Relaxed point defects in CuGaOS (P21/c)

Each is one defect in a periodic cell, named by the atoms that it adds and removes. Nearby atoms may have rearranged, and its site needn't be the most stable one. Unless it was free, the lattice is the bulk crystal's, which may come from another functional.

One interstitial Na atom (Cu16Ga16NaO16S16, charge +1), loosely relaxed in r2SCAN:
65
Lattice="0 10.508 0 8.5968 5.254 -5.4468 -0.1543 0 -11.7668" pbc="T T T"
S 7.205 5.337 -15.72
S 7.23 10.584 -15.729
Cu 8.197 9.15 -14.239
Cu 8.262 14.44 -14.241
O 4.417 4.308 -13.765
O 4.445 9.521 -13.783
Ga 3.229 5.791 -13.541
Ga 3.216 10.962 -13.53
S 7.195 13.087 -12.764
S 7.244 7.786 -12.741
Ga 5.141 8.363 -12.528
Ga 5.073 13.626 -12.515
O 3.915 12.127 -12.27
O 3.875 6.961 -12.249
Cu 0.008 1.281 -11.843
Cu -0.011 6.594 -11.829
Cu 8.318 9.166 -11.283
Cu 8.291 14.423 -11.278
O 4.33 3.707 -10.834
O 4.539 8.98 -10.817
Ga 3.25 2.115 -10.579
Na 2.102 5.007 -10.474
Ga 3.291 7.615 -10.541
S 1.097 2.566 -10.3
S 1.11 7.933 -10.284
S 7.266 5.356 -9.853
S 7.356 10.61 -9.819
Ga 5.161 4.826 -9.582
Ga 5.241 10.126 -9.537
O 3.822 6.216 -9.396
O 4.002 11.559 -9.29
Cu 0.028 1.258 -8.774
Cu 0.025 6.557 -8.781
Cu 8.389 14.463 -8.406
Cu 8.433 9.214 -8.339
O 4.52 4.283 -7.878
O 4.521 9.504 -7.895
Ga 3.31 5.724 -7.593
Ga 3.304 10.954 -7.616
S 1.188 5.16 -7.383
S 1.191 10.402 -7.35
S 7.304 7.758 -6.991
S 7.316 13.091 -6.937
Ga 5.225 8.358 -6.63
Ga 5.2 13.596 -6.635
O 3.999 6.916 -6.383
O 3.996 12.139 -6.375
Cu 0.215 1.319 -5.89
Cu 0.142 6.59 -5.942
Cu 8.155 9.05 -5.397
Cu 8.333 14.399 -5.391
O 4.551 8.952 -4.958
O 4.544 3.679 -4.948
Ga 3.343 2.221 -4.687
Ga 3.338 7.503 -4.695
S 1.221 2.71 -4.399
S 1.202 7.934 -4.419
Ga 5.235 4.853 -3.698
Ga 5.242 10.112 -3.699
O 4.058 6.338 -3.451
O 4.05 11.568 -3.433
Cu 0.235 1.254 -2.967
Cu 0.196 6.554 -2.901
S 1.271 10.385 -1.467
S 1.299 5.165 -1.413
